Relaxed structures: LuTaO4

In LuTaO4, a fraction x of the Lu atoms was replaced by Y. Every composition used one cell of 12 atoms with 2 of these sites, and the atoms and the lattice relaxed.

LuTaO4 (I41/a), unstable to distortion according to a learned potential, relaxed in r2SCAN (VASP):
{"group": "I4_1/a", "origin": 2, "cell": {"a": 5.147, "c": 10.815}, "sites": [["Lu", "4b", 0, 0.25, 0.625], ["O", "16f", 0.1849, 0.0006, 0.7831], ["Ta", "4a", 0, 0.25, 0.125]]}

LuTaO4 (I41/a), unstable to distortion according to a learned potential, relaxed in PBEsol (VASP):
{"group": "I4_1/a", "origin": 2, "cell": {"a": 5.125, "c": 10.72}, "sites": [["Lu", "4b", 0, 0.25, 0.625], ["O", "16f", 0.1885, 0.4995, 0.2183], ["Ta", "4a", 0, 0.25, 0.125]]}

YLuTa2O8 (I-4), unstable to distortion according to a learned potential, relaxed in PBEsol (VASP):
{"group": "I-4", "cell": {"a": 5.15, "c": 10.784}, "sites": [["Lu", "2a", 0, 0, 0], ["O", "8g", 0.1844, 0.749, 0.8436], ["O", "8g", 0.1883, 0.2482, 0.4077], ["Ta", "2b", 0, 0, 0.5], ["Ta", "2d", 0, 0.5, 0.75], ["Y", "2c", 0, 0.5, 0.25]]}

YTaO4 (I41/a), unstable to distortion according to a learned potential, relaxed in r2SCAN (VASP):
{"group": "I4_1/a", "origin": 2, "cell": {"a": 5.203, "c": 10.961}, "sites": [["O", "16f", 0.1802, 0.4985, 0.216], ["Ta", "4a", 0, 0.25, 0.125], ["Y", "4b", 0, 0.25, 0.625]]}

YTaO4 (I41/a), unstable to distortion according to a learned potential, relaxed in HSE06 (VASP):
{"group": "I4_1/a", "origin": 2, "cell": {"a": 5.193, "c": 10.943}, "sites": [["O", "16f", 0.1794, 0.4986, 0.2157], ["Ta", "4a", 0, 0.25, 0.125], ["Y", "4b", 0, 0.25, 0.625]]}
